Relaxed structures from a DFT study of one CO molecule on free-standing graphene with a six-atom hole (one ring) whose 6 rim atoms are replaced by O

They can include metastable forms, forms that only their symmetry keeps from distorting, and reference structures, such as a clean host or a free molecule. Many lattices were held, and may come from another functional. Learned potentials proposed many of the starting structures, and made any amorphous part.

A sheet (61 C and 7 O atoms), relaxed in r2SCAN+rVV10:
68
Lattice="14.7365 0 0 -7.3683 12.7622 0 0 0 14" pbc="T T F"
C 3.64 0.702 5.236
C 6.121 0.706 5.235
C 8.604 0.706 5.232
C 11.085 0.703 5.228
O 2.441 1.411 5.236
C 4.884 1.402 5.235
C 7.363 1.42 5.233
C 9.841 1.402 5.229
O 12.286 1.411 5.223
O -0.006 2.822 5.236
C 2.427 2.804 5.236
C 4.895 2.828 5.235
C 7.363 2.828 5.233
C 9.83 2.828 5.228
C 12.298 2.805 5.226
C -1.219 3.508 5.232
C 1.208 3.507 5.236
C 3.654 3.532 5.236
C 6.122 3.537 5.234
C 8.603 3.537 5.231
C 11.071 3.532 5.226
C -1.236 4.935 5.234
C 1.224 4.934 5.236
C 3.67 4.951 5.236
C 6.128 4.965 5.234
C 8.597 4.965 5.232
C 11.055 4.951 5.23
C -2.457 5.658 5.233
C -0.006 5.658 5.236
C 2.445 5.658 5.236
C 4.909 5.67 5.235
C 7.362 5.685 5.233
C 9.816 5.669 5.231
C -2.459 7.09 5.234
C -0.006 7.074 5.236
C 2.448 7.09 5.236
C 4.912 7.101 5.235
C 7.362 7.102 5.234
C 9.813 7.101 5.233
C -3.698 7.809 5.234
C -1.24 7.794 5.236
C 1.228 7.794 5.236
C 3.687 7.809 5.235
C 6.133 7.825 5.234
C 8.592 7.825 5.234
C -3.714 9.228 5.235
C -1.246 9.223 5.236
C 1.235 9.223 5.236
C 3.703 9.228 5.235
C 6.149 9.252 5.234
C 8.576 9.252 5.234
C -2.473 9.931 5.235
C -0.006 9.932 5.236
C 2.462 9.931 5.235
O 7.363 9.937 5.234
C -4.942 9.956 5.235
C 4.931 9.956 5.234
O -4.928 11.349 5.235
C -0.005 11.34 5.235
O 4.917 11.349 5.234
C -2.484 11.358 5.236
C 2.473 11.358 5.234
C -3.728 12.057 5.236
C -1.247 12.054 5.236
C 1.236 12.054 5.234
C 3.717 12.057 5.232
C 11.817 1.852 8.261
O 12.733 1.424 8.778

A sheet (61 C and 7 O atoms), relaxed in r2SCAN+rVV10:
68
Lattice="14.7365 0 0 -7.3683 12.7622 0 0 0 14" pbc="T T F"
O 7.36 9.948 5.843
O -4.93 11.361 5.845
C 3.639 0.714 5.858
C 6.12 0.717 5.86
C 8.603 0.717 5.861
C 11.084 0.714 5.86
O 2.438 1.421 5.858
C 4.883 1.413 5.86
C 7.361 1.431 5.861
C 9.84 1.413 5.861
O 12.283 1.422 5.857
O -0.007 2.834 5.852
C 2.424 2.815 5.859
C 4.893 2.84 5.86
C 7.361 2.839 5.86
C 9.828 2.84 5.861
C 12.297 2.815 5.859
C -1.22 3.519 5.858
C 1.205 3.519 5.857
C 3.652 3.543 5.86
C 6.12 3.548 5.86
C 8.602 3.548 5.86
C 11.07 3.543 5.861
C -1.237 4.946 5.86
C 1.222 4.946 5.859
C 3.668 4.962 5.86
C 6.127 4.977 5.86
C 8.595 4.977 5.86
C 11.053 4.962 5.861
C -2.458 5.67 5.861
C -0.008 5.669 5.859
C 2.443 5.67 5.86
C 4.907 5.68 5.86
C 7.361 5.697 5.859
C 9.814 5.681 5.861
C -2.461 7.102 5.861
C -0.007 7.086 5.86
C 2.446 7.101 5.86
C 4.91 7.112 5.86
C 7.361 7.113 5.858
C 9.811 7.113 5.86
C -3.7 7.82 5.86
C -1.242 7.806 5.86
C 1.227 7.806 5.86
C 3.685 7.82 5.86
C 6.131 7.836 5.857
C 8.591 7.837 5.858
C -3.716 9.239 5.858
C -1.248 9.234 5.86
C 1.233 9.234 5.861
C 3.701 9.239 5.861
C 6.147 9.263 5.855
C 8.574 9.263 5.855
C -2.475 9.943 5.858
C -0.007 9.943 5.86
C 2.46 9.943 5.862
C -4.944 9.967 5.855
C 4.929 9.967 5.86
C -2.486 11.369 5.858
C -0.007 11.351 5.86
C 2.472 11.369 5.862
O 4.916 11.36 5.863
C -3.729 12.069 5.855
C -1.249 12.065 5.86
C 1.234 12.065 5.861
C 3.716 12.069 5.862
O -0.045 0.277 7.904
C 7.781 12.032 8.157

A sheet (61 C and 7 O atoms), relaxed in r2SCAN+rVV10:
68
Lattice="14.7365 0 0 -7.3683 12.7622 0 0 0 14" pbc="T T F"
C 6.95 12.033 5.844
O 0.093 0.243 6.13
C 3.645 0.702 8.142
C 6.126 0.706 8.14
C 8.609 0.706 8.14
C 11.09 0.702 8.141
O 2.446 1.41 8.147
C 4.889 1.401 8.14
C 7.368 1.419 8.14
C 9.847 1.401 8.14
O 12.291 1.409 8.141
O -0.001 2.823 8.148
C 2.432 2.803 8.142
C 4.9 2.828 8.14
C 7.368 2.828 8.14
C 9.835 2.828 8.14
C 12.305 2.804 8.14
C -1.213 3.507 8.142
C 1.213 3.507 8.142
C 3.659 3.531 8.14
C 6.127 3.536 8.14
C 8.609 3.536 8.14
C 11.077 3.531 8.14
C -1.23 4.934 8.14
C 1.23 4.934 8.14
C 3.676 4.951 8.138
C 6.134 4.965 8.14
C 8.602 4.965 8.14
C 11.06 4.95 8.14
C -2.451 5.658 8.139
C 0 5.657 8.14
C 2.451 5.658 8.138
C 4.914 5.669 8.139
C 7.368 5.685 8.141
C 9.822 5.669 8.14
C -2.454 7.09 8.139
C 0 7.074 8.14
C 2.453 7.09 8.138
C 4.917 7.101 8.139
C 7.368 7.102 8.142
C 9.819 7.101 8.14
C -3.693 7.808 8.14
C -1.234 7.794 8.139
C 1.234 7.794 8.139
C 3.692 7.808 8.139
C 6.138 7.825 8.141
C 8.598 7.824 8.142
C -3.709 9.227 8.139
C -1.241 9.223 8.139
C 1.24 9.223 8.14
C 3.709 9.228 8.14
C 6.154 9.252 8.145
C 8.582 9.251 8.145
C -2.468 9.931 8.139
C 0 9.931 8.14
C 2.467 9.931 8.141
C -4.936 9.955 8.141
C 4.936 9.955 8.144
O -4.924 11.349 8.14
C -0.001 11.34 8.139
C -2.48 11.358 8.139
C 2.478 11.358 8.141
C -3.723 12.057 8.14
C -1.242 12.053 8.139
C 1.241 12.053 8.14
C 3.722 12.057 8.144
O 7.368 9.936 8.156
O 4.922 11.349 8.153
